Relaxed structures: In0.5625Ga0.4375As/AlAs0.75Sb0.25 on InP(001)

Each layer is strained to the substrate's lattice, and an alloy is one quasirandom cell.

A superlattice of the two layers (Al24As42Ga11In13Sb6), relaxed in r2SCAN:
96
Lattice="8.3226 0 0 0 8.3226 0 0 0 34.7897" pbc="T T T"
In 8.295 4.164 0.654
Ga 4.185 4.091 0.754
In 0.002 8.314 0.767
In 4.155 0.075 0.863
As 2.148 4.212 2.141
As 6.174 4.131 2.224
As 6.265 0.019 2.407
As 2.052 8.246 2.378
Ga 6.247 2.136 3.714
Ga 2.094 6.157 3.657
Ga 6.229 6.18 3.654
In 2.067 2.145 3.757
As 4.166 6.14 5.038
As 8.318 6.125 5.024
As 4.277 2.176 5.173
As 8.199 2.184 5.196
Ga 4.202 4.202 6.558
Ga 8.282 4.208 6.571
In 4.198 8.279 6.571
In 8.279 8.268 6.588
As 2.086 4.172 7.874
As 6.237 4.272 7.996
As 2.093 0.005 8.09
As 6.221 8.213 8.21
In 6.223 2.147 9.569
In 2.107 2.157 9.566
In 2.106 6.18 9.564
Ga 6.226 6.174 9.564
As 8.216 6.202 10.982
As 0.003 2.104 11.106
As 4.277 6.117 11.068
As 4.167 2.211 11.195
Ga 4.208 4.21 12.638
In 8.29 4.198 12.648
In 4.214 8.284 12.562
In 8.264 8.274 12.577
As 2.187 4.284 14.057
As 2.085 8.194 14.056
As 6.148 4.171 14.182
As 6.23 8.318 14.229
In 2.116 2.063 15.473
Ga 2.104 6.255 15.536
Ga 6.207 2.092 15.563
Ga 6.219 6.234 15.584
As 8.254 2.073 16.936
As 0.017 6.247 16.923
As 4.23 2.058 17.035
As 4.144 6.264 16.976
Al 8.306 0.013 18.314
Al 0.07 4.148 18.254
Al 4.085 4.174 18.315
Al 4.18 8.31 18.397
As 2.052 0.021 19.693
As 2.052 4.136 19.707
As 6.276 0.009 19.775
Sb 6.265 4.164 19.792
Al 1.988 6.247 21.029
Al 2.067 2.069 21.119
Al 6.367 6.353 21.233
Al 6.254 1.984 21.279
As 0.061 2.063 22.589
As 4.1 2.059 22.571
As 0.087 6.26 22.603
Sb 4.108 6.256 22.586
Al 0.129 0.008 23.987
Al 4.047 4.054 24.039
Al 0.111 4.153 23.966
Al 4.03 0.102 24.064
As 2.058 0.018 25.506
Sb 6.258 0.015 25.483
As 2.059 4.144 25.5
Sb 6.259 4.146 25.484
Al 2.062 2.066 26.889
Al 2.077 6.259 26.871
Al 6.259 2.08 27.089
Al 6.242 6.243 27.065
As 0.065 2.06 28.349
As 4.098 2.067 28.333
As 4.098 6.26 28.337
As 0.06 6.266 28.352
Al 4.122 0.006 29.742
Al 0.125 4.147 29.662
Al 4.03 4.161 29.673
Al 0.039 0.021 29.76
As 6.235 0.04 31.093
Sb 6.247 4.143 31.095
As 2.09 0.021 31.17
As 2.068 4.144 31.162
Al 2.01 6.244 32.493
Al 6.328 6.354 32.508
Al 6.217 1.994 32.629
Al 2.096 2.082 32.585
As 0.006 2.038 33.916
As 0.004 6.282 33.897
As 4.147 2.136 34.025
Sb 4.175 6.195 34
